Relaxed structures from a DFT study of an adlayer of C2H4 on Ir(211)

They can include metastable forms and reference structures, such as a clean host or a free molecule. Learned potentials proposed many of the starting structures, and made any amorphous part.

A slab (C18H36Ir72), relaxed in rev-vdW-DF2 with the first 36 atoms held:
126
Lattice="10.5678 0 0 -2.1136 10.3543 0 0 0 25" pbc="T T F"
Ir 9.511 0.863 6
Ir 7.397 2.589 6
Ir 5.284 4.314 6
Ir 3.17 6.04 6
Ir 1.057 7.766 6
Ir -1.057 9.492 6
Ir 3.523 0 6.788
Ir 1.409 1.726 6.788
Ir -0.705 3.451 6.788
Ir 7.75 5.177 6.788
Ir 5.636 6.903 6.788
Ir 3.523 8.629 6.788
Ir 5.988 0.863 7.575
Ir 3.875 2.589 7.575
Ir 1.761 4.314 7.575
Ir -0.352 6.04 7.575
Ir 8.102 7.766 7.575
Ir 5.988 9.492 7.575
Ir 0 0 8.363
Ir 8.454 1.726 8.363
Ir 6.341 3.451 8.363
Ir 4.227 5.177 8.363
Ir 2.114 6.903 8.363
Ir 0 8.629 8.363
Ir 2.466 0.863 9.151
Ir 0.352 2.589 9.151
Ir 8.806 4.314 9.151
Ir 6.693 6.04 9.151
Ir 4.579 7.766 9.151
Ir 2.466 9.492 9.151
Ir 7.045 0 9.938
Ir 4.932 1.726 9.938
Ir 2.818 3.451 9.938
Ir 0.705 5.177 9.938
Ir -1.409 6.903 9.938
Ir 7.045 8.629 9.938
Ir 9.499 0.86 10.692
Ir 7.394 2.57 10.695
Ir 5.269 4.32 10.682
Ir 3.158 6.026 10.718
Ir 1.048 7.765 10.7
Ir -1.063 9.476 10.709
Ir 1.385 1.72 11.491
Ir 9.855 3.45 11.488
Ir 7.731 5.174 11.483
Ir 5.617 6.902 11.493
Ir 3.5 8.612 11.499
Ir 1.394 10.35 11.496
Ir 6.02 0.831 12.298
Ir 3.849 2.591 12.287
Ir 1.8 4.289 12.324
Ir -0.375 6.053 12.308
Ir 8.135 7.751 12.307
Ir 5.956 9.489 12.316
Ir 8.47 1.702 13.022
Ir 6.328 3.453 13.026
Ir 4.251 5.155 13.04
Ir 0.023 8.621 13.044
Ir 10.543 0.007 13.082
Ir 2.09 6.902 13.135
Ir 2.419 0.881 13.799
Ir 8.775 4.318 13.776
Ir 6.699 6.06 13.836
Ir 4.539 7.748 13.82
Ir 0.342 2.623 13.862
Ir 2.464 9.509 13.857
Ir 4.866 1.623 14.572
Ir 0.629 5.101 14.603
Ir 6.987 8.513 14.61
Ir 2.908 3.434 14.719
Ir -1.31 6.947 14.737
Ir 5.01 10.337 14.725
C 6.382 3.331 15.065
C 2.153 6.745 15.23
C 8.436 10.315 15.156
H 8.22 2.406 15.379
C 7.808 3.41 15.402
C 1.425 0.088 15.476
H 5.761 4.079 15.515
C 3.607 6.891 15.519
H -0.262 9.449 15.497
H 9.897 0.702 15.583
H 6.087 2.306 15.611
H 4.068 5.912 15.564
H 1.93 5.666 15.716
H 1.513 7.457 15.736
H 8.102 9.322 15.72
C 6.499 6.024 15.949
C 0.019 2.691 15.969
C 2.186 9.572 15.962
H 1.189 9.191 16.142
H 9.636 2.215 16.174
H 5.55 5.563 16.205
C -0.056 4.11 16.332
H 7.305 5.422 16.349
H 1.649 0.625 16.407
C 4.407 0.636 16.377
H 7.996 3.87 16.382
C 6.518 7.431 16.374
H 3.82 7.463 16.433
H 2.911 8.91 16.423
H 0.808 2.14 16.463
H 9.496 4.417 16.523
C 7.552 0.916 16.699
H 3.454 1.006 16.738
C 3.916 3.797 16.68
H 5.53 7.72 16.711
C -0.917 7.922 16.714
H 8.594 1.19 16.858
C 2.657 3.228 16.889
H 4.801 3.201 16.876
H 4.024 4.853 16.928
C -1.139 6.563 16.922
H 0.111 8.246 16.866
C 5.141 9.919 16.897
H 6.86 1.697 17.014
H -1.649 8.664 17.029
H 5.167 0.847 17.137
H 2.568 2.2 17.227
H 0.525 4.429 17.203
H -0.259 6.011 17.214
H 7.242 7.683 17.162
H 5.985 9.316 17.194
H 1.905 3.875 17.311
H 4.193 9.6 17.325
H 8.501 6.191 17.352
